Relaxed structures from a DFT study of gaseous Sb(SiMe3)3; name: tris(trimethylsilyl)antimony

They can include metastable forms and fragments. An ion may have rearranged or come apart. Learned potentials proposed many of the starting structures.

The neutral form of Sb(SiMe3)3 (9 C, 27 H, 1 Sb and 3 Si atoms, singlet), relaxed in ωB97X-D3(BJ):
40
pbc="F F F"
Sb 0.223 1.33 0.577
C 3.332 1.197 -1.146
Si 2.206 0.001 -0.24
C 1.804 -1.421 -1.396
C 3.108 -0.669 1.263
H 2.823 1.642 -2.016
H 4.24 0.685 -1.508
H 3.643 2.02 -0.483
H 1.125 -2.15 -0.931
H 2.735 -1.947 -1.669
H 1.338 -1.064 -2.327
H 2.503 -1.415 1.8
H 3.349 0.142 1.969
H 4.053 -1.152 0.963
C -0.646 -2.213 1.381
Si -0.861 -0.453 1.995
C -2.693 -0.065 2.11
C -0.1 -0.328 3.705
H -1.176 -2.905 2.057
H -1.052 -2.347 0.368
H 0.415 -2.507 1.367
H -2.854 0.968 2.457
H -3.193 -0.176 1.136
H -3.188 -0.746 2.823
H -0.551 -1.066 4.39
H 0.985 -0.513 3.673
H -0.256 0.676 4.129
C -0.25 1.716 -2.947
Si -1.236 1.109 -1.47
C -1.871 -0.62 -1.827
C -2.712 2.238 -1.214
H 0.601 1.053 -3.168
H -0.888 1.757 -3.846
H 0.147 2.727 -2.765
H -2.473 -0.606 -2.752
H -1.051 -1.339 -1.965
H -2.516 -0.988 -1.015
H -3.382 2.213 -2.09
H -2.386 3.279 -1.06
H -3.296 1.936 -0.33

The cation of Sb(SiMe3)3 (9 C, 27 H, 1 Sb and 3 Si atoms, charge +1, doublet), relaxed in ωB97X-D3(BJ):
40
pbc="F F F"
Sb -0.752 0.249 -0.011
C -0.067 3.743 -0.192
Si 0.586 2.191 -0.974
C 0.339 2.126 -2.816
C 2.339 1.805 -0.468
H 0.519 4.607 -0.547
H -1.12 3.919 -0.458
H 0.015 3.711 0.905
H 0.906 2.942 -3.292
H -0.721 2.251 -3.088
H 0.7 1.177 -3.241
H 3.012 2.581 -0.869
H 2.455 1.797 0.626
H 2.675 0.834 -0.863
C 1.062 -2.099 -1.849
Si -0.745 -1.836 -1.475
C -1.47 -3.197 -0.437
C -1.747 -1.44 -2.988
H 1.488 -1.258 -2.417
H 1.655 -2.237 -0.931
H 1.178 -3.009 -2.462
H -1.485 -4.135 -1.018
H -0.874 -3.378 0.47
H -2.505 -2.973 -0.137
H -1.34 -0.574 -3.53
H -2.798 -1.23 -2.735
H -1.732 -2.304 -3.674
C 0.033 1.438 3.237
Si -0.253 -0.219 2.443
C 1.29 -1.265 2.381
C -1.717 -1.13 3.133
H 0.267 1.298 4.305
H 0.882 1.968 2.777
H -0.858 2.079 3.17
H 1.611 -1.5 3.409
H 1.114 -2.219 1.861
H 2.12 -0.742 1.882
H -1.522 -1.395 4.185
H -2.628 -0.513 3.105
H -1.911 -2.063 2.582

The anion of Sb(SiMe3)3 (9 C, 27 H, 1 Sb and 3 Si atoms, charge -1, doublet), relaxed in ωB97X-D3(BJ):
40
pbc="F F F"
Sb 0.406 1.615 0.726
C 3.545 1.251 -0.938
Si 2.287 0.161 -0.039
C 1.841 -1.213 -1.256
C 3.222 -0.679 1.377
H 3.073 1.743 -1.804
H 4.402 0.657 -1.302
H 3.926 2.04 -0.269
H 1.1 -1.905 -0.831
H 2.743 -1.788 -1.531
H 1.405 -0.79 -2.174
H 2.574 -1.388 1.916
H 3.574 0.07 2.104
H 4.096 -1.237 0.995
C -0.629 -1.909 1.459
Si -0.666 -0.148 2.138
C -2.489 0.295 2.357
C 0.07 -0.244 3.88
H -1.237 -2.575 2.097
H -1.038 -1.926 0.437
H 0.395 -2.312 1.427
H -2.598 1.311 2.771
H -3.002 0.274 1.383
H -2.995 -0.414 3.036
H -0.453 -0.999 4.495
H 1.138 -0.508 3.839
H -0.01 0.734 4.383
C -0.468 1.498 -2.992
Si -1.447 0.577 -1.632
C -2.163 -0.942 -2.582
C -2.982 1.687 -1.372
H 0.434 0.943 -3.3
H -1.092 1.654 -3.892
H -0.138 2.483 -2.622
H -2.703 -0.631 -3.498
H -1.358 -1.635 -2.882
H -2.868 -1.509 -1.949
H -3.463 1.929 -2.338
H -2.696 2.632 -0.881
H -3.736 1.195 -0.734
